Relaxed crystal structures

Ni8Ru (I4/mmm), relaxed in r2SCAN:
{"group": "I4/mmm", "cell": {"a": 7.476, "c": 3.541}, "sites": [["Ni", "8h", 0.3318, 0.3318, 0], ["Ni", "8i", 0.3356, 0, 0], ["Ru", "2a", 0, 0, 0]]}

LaNi4Ru (Cmmm), relaxed in r2SCAN:
{"group": "Cmmm", "cell": {"a": 5.148, "b": 8.625, "c": 4.04}, "sites": [["La", "2a", 0, 0, 0], ["Ni", "4i", 0, 0.3357, 0], ["Ni", "4f", 0.25, 0.25, 0.5], ["Ru", "2c", 0.5, 0, 0.5]]}

La4Ni17Ru3 (P-62m), relaxed in r2SCAN:
{"group": "P-62m", "cell": {"a": 10.086, "c": 3.988}, "sites": [["La", "1a", 0, 0, 0], ["La", "3f", 0.5084, 0, 0], ["Ni", "2c", "1/3", "2/3", 0], ["Ni", "6j", 0.1657, 0.3378, 0], ["Ni", "3g", 0.7527, 0, 0.5], ["Ni", "6k", 0.249, 0.5038, 0.5], ["Ru", "3g", 0.2537, 0, 0.5]]}

Y4Ni17Ru3 (P-62m), relaxed in r2SCAN:
{"group": "P-62m", "cell": {"a": 9.813, "c": 3.942}, "sites": [["Y", "1a", 0, 0, 0], ["Y", "3f", 0.4971, 0, 0], ["Ni", "2c", "1/3", "2/3", 0], ["Ni", "6j", 0.1764, 0.338, 0], ["Ni", "3g", 0.751, 0, 0.5], ["Ni", "6k", 0.2502, 0.5026, 0.5], ["Ru", "3g", 0.2521, 0, 0.5]]}

YNi4Ru (Cmmm), relaxed in r2SCAN:
{"group": "Cmmm", "cell": {"a": 4.966, "b": 8.514, "c": 4.013}, "sites": [["Y", "2a", 0, 0, 0], ["Ni", "4i", 0, 0.3332, 0], ["Ni", "4f", 0.25, 0.25, 0.5], ["Ru", "2c", 0.5, 0, 0.5]]}

Y3Ni13Ru2 (Cmmm), relaxed in r2SCAN:
{"group": "Cmmm", "cell": {"a": 14.734, "b": 8.5, "c": 3.968}, "sites": [["Y", "2a", 0, 0, 0], ["Y", "4g", 0.3352, 0, 0], ["Ni", "4i", 0, 0.3363, 0], ["Ni", "8p", 0.3331, 0.3308, 0], ["Ni", "4f", 0.25, 0.25, 0.5], ["Ni", "8q", 0.0816, 0.2518, 0.5], ["Ni", "2c", 0.5, 0, 0.5], ["Ru", "4h", 0.1643, 0, 0.5]]}

La4CoNi16Ru3 (P-6), relaxed in r2SCAN:
{"group": "P-6", "cell": {"a": 10.112, "c": 3.992}, "sites": [["La", "1a", 0, 0, 0], ["La", "3j", 0.5147, 0.0062, 0], ["Co", "1c", "1/3", "2/3", 0], ["Ni", "1e", "2/3", "1/3", 0], ["Ni", "3j", 0.1649, 0.3436, 0], ["Ni", "3j", 0.3364, 0.1617, 0], ["Ni", "3k", 0.7529, -0.0008, 0.5], ["Ni", "3k", 0.2487, 0.5047, 0.5], ["Ni", "3k", 0.5037, 0.2477, 0.5], ["Ru", "3k", 0.253, -0.0008, 0.5]]}

LaNi4Ru (P-62m), relaxed in r2SCAN:
{"group": "P-62m", "cell": {"a": 8.744, "c": 3.996}, "sites": [["La", "3f", 0.3389, 0, 0], ["Ni", "1a", 0, 0, 0], ["Ni", "2c", "1/3", "2/3", 0], ["Ni", "3f", 0.6656, 0, 0], ["Ni", "6k", 0.6642, 0.1684, 0.5], ["Ru", "3g", 0.8285, 0, 0.5]]}

PrNi4Ru (Cmmm), relaxed in r2SCAN:
{"group": "Cmmm", "cell": {"a": 5.108, "b": 8.616, "c": 4.026}, "sites": [["Pr", "2a", 0, 0, 0], ["Ni", "4i", 0, 0.3348, 0], ["Ni", "4f", 0.25, 0.25, 0.5], ["Ru", "2c", 0.5, 0, 0.5]]}

Pr7Ni29Ru6 (P-6), relaxed in r2SCAN:
{"group": "P-6", "cell": {"a": 13.297, "c": 3.986}, "sites": [["Pr", "1a", 0, 0, 0], ["Pr", "3j", 0.2843, 0.8532, 0], ["Pr", "3j", 0.72, 0.1466, 0], ["Ni", "1c", "1/3", "2/3", 0], ["Ni", "1e", "2/3", "1/3", 0], ["Ni", "3j", 0.2396, 0.0472, 0], ["Ni", "3j", 0.7606, 0.9528, 0], ["Ni", "3j", 0.4793, 0.0967, 0], ["Ni", "3j", 0.5262, 0.9071, 0], ["Ni", "3k", 0.8584, 0.0707, 0.5], ["Ni", "3k", 0.3577, 0.0678, 0.5], ["Ni", "3k", 0.6425, 0.9287, 0.5], ["Ni", "3k", 0.427, 0.7852, 0.5], ["Ni", "3k", 0.5754, 0.2157, 0.5], ["Ru", "3k", 0.143, 0.9292, 0.5], ["Ru", "3k", 0.5004, 0.0003, 0.5]]}

Pr7CoNi28Ru6 (P-6), relaxed in r2SCAN:
{"group": "P-6", "cell": {"a": 13.315, "c": 3.99}, "sites": [["Pr", "1a", 0, 0, 0], ["Pr", "3j", 0.2856, 0.8536, 0], ["Pr", "3j", 0.7227, 0.1443, 0], ["Ni", "1c", "1/3", "2/3", 0], ["Co", "1e", "2/3", "1/3", 0], ["Ni", "3j", 0.2379, 0.0448, 0], ["Ni", "3j", 0.7601, 0.9505, 0], ["Ni", "3j", 0.4838, 0.0991, 0], ["Ni", "3j", 0.5261, 0.9067, 0], ["Ni", "3k", 0.8587, 0.0702, 0.5], ["Ni", "3k", 0.3588, 0.0683, 0.5], ["Ni", "3k", 0.642, 0.9275, 0.5], ["Ni", "3k", 0.4269, 0.7851, 0.5], ["Ni", "3k", 0.5763, 0.2161, 0.5], ["Ru", "3k", 0.1437, 0.9295, 0.5], ["Ru", "3k", 0.501, 0.0007, 0.5]]}

LaPrNi8Ru2 (Pmmm), relaxed in r2SCAN:
{"group": "Pmmm", "cell": {"a": 5.128, "b": 8.621, "c": 4.032}, "sites": [["La", "1a", 0, 0, 0], ["Pr", "1f", 0.5, 0.5, 0], ["Ni", "2m", 0, 0.3351, 0], ["Ni", "2o", 0.5, 0.1647, 0], ["Ni", "4z", 0.2523, 0.252, 0.5], ["Ru", "1d", 0.5, 0, 0.5], ["Ru", "1g", 0, 0.5, 0.5]]}

LaPrNi8Ru2 (Pmm2), relaxed in r2SCAN:
{"group": "Pmm2", "cell": {"a": 5.029, "b": 4.046, "c": 8.714}, "sites": [["La", "1a", 0, 0, 0], ["Pr", "1c", 0.5, 0, 0.5024], ["Ru", "1a", 0, 0, 0.3303], ["Ru", "1c", 0.5, 0, 0.8389], ["Ni", "1a", 0, 0, 0.6682], ["Ni", "1c", 0.5, 0, 0.1681], ["Ni", "1b", 0, 0.5, 0.5042], ["Ni", "1d", 0.5, 0.5, 0.0059], ["Ni", "2f", 0.2581, 0.5, 0.2521], ["Ni", "2f", 0.247, 0.5, 0.7471]]}

LaPrNi8Ru2 (C222), relaxed in r2SCAN:
{"group": "C222", "cell": {"a": 5.039, "b": 8.789, "c": 8.012}, "sites": [["La", "2a", 0, 0, 0], ["Pr", "2d", 0, 0, 0.5], ["Ni", "4g", 0, 0.3344, 0], ["Ni", "4h", 0, 0.3346, 0.5], ["Ni", "4j", 0, 0.5, 0.2508], ["Ni", "4k", 0.25, 0.25, 0.7492], ["Ru", "4k", 0.25, 0.25, 0.2506]]}

LaPrNi8Ru2 (Pmma), relaxed in r2SCAN:
{"group": "Pmma", "cell": {"a": 8.819, "b": 4.025, "c": 10.025}, "sites": [["La", "2e", 0.25, 0, 0.1356], ["Pr", "2e", 0.25, 0, 0.634], ["Ni", "4i", 0.083, 0, 0.8802], ["Ni", "4i", 0.083, 0, 0.38], ["Ni", "4j", -0.0021, 0.5, 0.2507], ["Ni", "2f", 0.25, 0.5, 0.8812], ["Ni", "2f", 0.25, 0.5, 0.3846], ["Ru", "2b", 0, 0.5, 0], ["Ru", "2d", 0, 0.5, 0.5]]}
